Relaxed structures: Im-3m Li(111) on P63/mmc Tm(0001)

7 cells of Li(111) on 13 of Tm(0001), with [3-1-2] along [7-5-20]; the film is strained by −1.6% and −1.6% in the plane and +0.9% along its normal. The learned potential PET-MAD placed the film on the substrate, for up to three pairs of terminations. DFT then relaxed up to 6 Å on each side of the interface, with the rest of the substrate held and the rest of the film rigid, and the same atoms of each slab alone.

The interface (Li84Tm65), relaxed in r2SCAN+rVV10:
149
Lattice="-3.5479 12.2902 0 -8.8697 -9.2176 0 0 0 38.4" pbc="T T F"
Tm -8.869 -5.134 6.893
Tm -5.321 -5.134 6.893
Tm -10.643 -2.062 6.893
Tm -7.095 -2.062 6.893
Tm -3.547 -2.062 6.893
Tm -8.869 1.011 6.893
Tm -5.321 1.011 6.893
Tm -1.773 1.011 6.893
Tm -10.643 4.083 6.893
Tm -7.095 4.083 6.893
Tm -3.547 4.083 6.893
Tm -5.321 7.156 6.893
Tm -3.547 10.228 6.893
Tm -8.869 -7.172 9.679
Tm -7.095 -4.099 9.679
Tm -8.869 -1.027 9.679
Tm -5.321 -1.027 9.679
Tm -1.773 -1.027 9.679
Tm -10.643 2.046 9.679
Tm -7.095 2.046 9.679
Tm -3.547 2.046 9.679
Tm -8.869 5.118 9.679
Tm -5.321 5.118 9.679
Tm -1.773 5.118 9.679
Tm -7.095 8.191 9.679
Tm -3.547 8.191 9.679
Tm -8.87 -5.121 12.578
Tm -5.322 -5.121 12.578
Tm -10.644 -2.048 12.578
Tm -7.096 -2.048 12.578
Tm -3.548 -2.048 12.578
Tm -8.87 1.024 12.578
Tm -5.322 1.024 12.578
Tm -1.774 1.024 12.578
Tm -10.644 4.097 12.578
Tm -7.096 4.097 12.578
Tm -3.548 4.097 12.578
Tm -5.322 7.169 12.578
Tm -3.548 10.242 12.578
Tm -1.776 -1.021 15.183
Tm -8.831 -7.17 15.297
Tm -7.072 -4.09 15.337
Tm -8.882 -1.024 15.339
Tm -5.341 -0.994 15.312
Tm -10.617 2.053 15.311
Tm -1.775 5.096 15.342
Tm -7.09 8.169 15.34
Tm -3.567 8.153 15.299
Tm -3.567 2.059 15.356
Tm -8.853 5.111 15.429
Tm -7.093 2.054 15.455
Tm -5.327 5.116 15.474
Tm -3.602 10.236 17.817
Tm -3.519 -1.986 17.855
Tm -1.709 0.973 17.867
Tm -8.839 -5.152 18.011
Tm -10.682 -2.052 18.034
Tm -7.086 -2.037 18.042
Tm -5.329 -5.057 18.156
Tm -8.96 0.949 18.158
Tm -10.698 4.022 18.177
Tm -3.452 4.066 18.232
Tm -5.234 0.985 18.277
Tm -5.332 7.286 18.277
Tm -7.112 4.084 18.4
Li -8.985 -3.173 20.603
Li -4.408 -2.771 20.59
Li -1.877 -1.136 20.592
Li -11.604 0.645 20.591
Li -2.27 1.83 20.628
Li -7.244 1.49 20.694
Li -4.986 5.31 20.695
Li -9.416 5.377 20.687
Li -8.62 -6.101 21.025
Li -6.767 -1.308 21.111
Li -9.706 2.617 21.101
Li -2.818 7.105 21.085
Li -4.81 2.677 21.244
Li -7.222 6.892 21.164
Li -8.684 -8.778 21.904
Li -4.335 -0.047 21.888
Li -5.146 8.568 21.931
Li -6.508 -4.277 21.969
Li -9.302 -0.372 21.975
Li -2.354 4.412 21.987
Li -7.269 4.052 22.223
Li -9.022 -3.116 23.447
Li -4.189 -2.803 23.431
Li -11.743 0.847 23.439
Li -6.863 1.152 23.442
Li -9.939 5.152 23.433
Li -4.926 5.74 23.435
Li -2.249 1.681 23.453
Li -1.925 -1.116 23.997
Li -8.852 -5.92 24.115
Li -6.686 -1.592 24.143
Li -9.422 2.392 24.118
Li -7.566 6.713 24.14
Li -2.67 7.298 24.141
Li -4.724 2.94 24.186
Li -8.526 -8.733 25.184
Li -6.519 -4.348 25.213
Li -9.236 -0.377 25.217
Li -4.428 0.066 25.194
Li -2.437 4.505 25.228
Li -5.238 8.424 25.198
Li -7.247 4.012 25.299
Li -9.021 -3.151 26.386
Li -4.206 -2.712 26.386
Li -6.993 1.238 26.386
Li -2.178 1.677 26.386
Li -9.781 5.189 26.386
Li -4.966 5.628 26.386
Li -2.939 10.017 26.386
Li -8.768 -5.927 27.269
Li -6.741 -1.538 27.269
Li -1.926 -1.099 27.269
Li -9.528 2.413 27.269
Li -4.713 2.852 27.269
Li -7.501 6.802 27.269
Li -2.686 7.241 27.269
Li -8.517 -8.704 28.398
Li -6.49 -4.315 28.398
Li -9.278 -0.364 28.398
Li -4.463 0.075 28.398
Li -7.25 4.025 28.398
Li -2.435 4.464 28.398
Li -5.223 8.414 28.398
Li -9.024 -3.143 29.43
Li -4.21 -2.704 29.43
Li -6.997 1.246 29.43
Li -2.182 1.685 29.43
Li -9.785 5.196 29.43
Li -4.97 5.635 29.43
Li -2.942 10.025 29.43
Li -8.774 -5.921 30.119
Li -6.746 -1.532 30.119
Li -1.931 -1.093 30.119
Li -9.534 2.418 30.119
Li -4.719 2.857 30.119
Li -7.506 6.808 30.119
Li -2.691 7.247 30.119
Li -8.522 -8.701 31.463
Li -6.495 -4.312 31.463
Li -9.282 -0.361 31.463
Li -4.467 0.077 31.463
Li -7.255 4.028 31.463
Li -2.44 4.467 31.463
Li -5.227 8.417 31.463

The strained slab of Im-3m Li(111) alone (Li84), relaxed in r2SCAN+rVV10:
84
Lattice="-3.5479 12.2902 0 -8.8697 -9.2176 0 0 0 25.6" pbc="T T F"
Li -9.034 -3.121 7.159
Li -4.221 -2.715 7.174
Li -7.012 1.239 7.169
Li -2.196 1.689 7.171
Li -9.799 5.21 7.167
Li -4.965 5.633 7.171
Li -2.945 10.001 7.162
Li -8.79 -5.902 8.439
Li -1.928 -1.1 8.434
Li -9.556 2.423 8.435
Li -4.734 2.848 8.448
Li -7.507 6.793 8.446
Li -6.754 -1.535 8.453
Li -2.692 7.243 8.458
Li -8.532 -8.685 9.143
Li -6.491 -4.315 9.146
Li -9.286 -0.352 9.145
Li -7.266 4.017 9.149
Li -5.229 8.411 9.147
Li -4.462 0.068 9.15
Li -2.452 4.463 9.15
Li -9.03 -3.142 10.24
Li -4.213 -2.714 10.245
Li -7 1.237 10.242
Li -2.191 1.683 10.243
Li -9.794 5.196 10.24
Li -4.981 5.626 10.245
Li -2.951 10.03 10.239
Li -8.775 -5.931 11.318
Li -6.743 -1.544 11.326
Li -1.936 -1.101 11.315
Li -9.533 2.412 11.316
Li -4.722 2.846 11.323
Li -7.509 6.793 11.321
Li -2.698 7.241 11.323
Li -8.52 -8.717 12.234
Li -6.493 -4.325 12.233
Li -9.28 -0.375 12.229
Li -4.467 0.064 12.237
Li -7.252 4.014 12.235
Li -2.438 4.458 12.233
Li -5.227 8.405 12.236
Li -9.027 -3.158 13.341
Li -4.212 -2.719 13.341
Li -7 1.231 13.341
Li -2.184 1.67 13.341
Li -9.787 5.182 13.341
Li -4.972 5.62 13.341
Li -2.945 10.01 13.341
Li -8.774 -5.934 14.224
Li -6.747 -1.545 14.224
Li -1.932 -1.106 14.224
Li -9.534 2.405 14.224
Li -4.72 2.844 14.224
Li -7.507 6.795 14.224
Li -2.692 7.234 14.224
Li -8.524 -8.711 15.354
Li -6.496 -4.322 15.354
Li -9.284 -0.372 15.354
Li -4.469 0.067 15.354
Li -7.256 4.018 15.354
Li -2.442 4.457 15.354
Li -5.229 8.407 15.354
Li -9.031 -3.151 16.385
Li -4.216 -2.712 16.385
Li -7.003 1.239 16.385
Li -2.188 1.678 16.385
Li -9.791 5.189 16.385
Li -4.976 5.628 16.385
Li -2.949 10.017 16.385
Li -8.78 -5.929 17.075
Li -6.752 -1.539 17.075
Li -1.937 -1.1 17.075
Li -9.54 2.411 17.075
Li -4.725 2.85 17.075
Li -7.513 6.801 17.075
Li -2.698 7.239 17.075
Li -8.528 -8.709 18.418
Li -6.501 -4.319 18.418
Li -9.288 -0.369 18.418
Li -4.473 0.07 18.418
Li -7.261 4.021 18.418
Li -2.446 4.46 18.418
Li -5.234 8.41 18.418
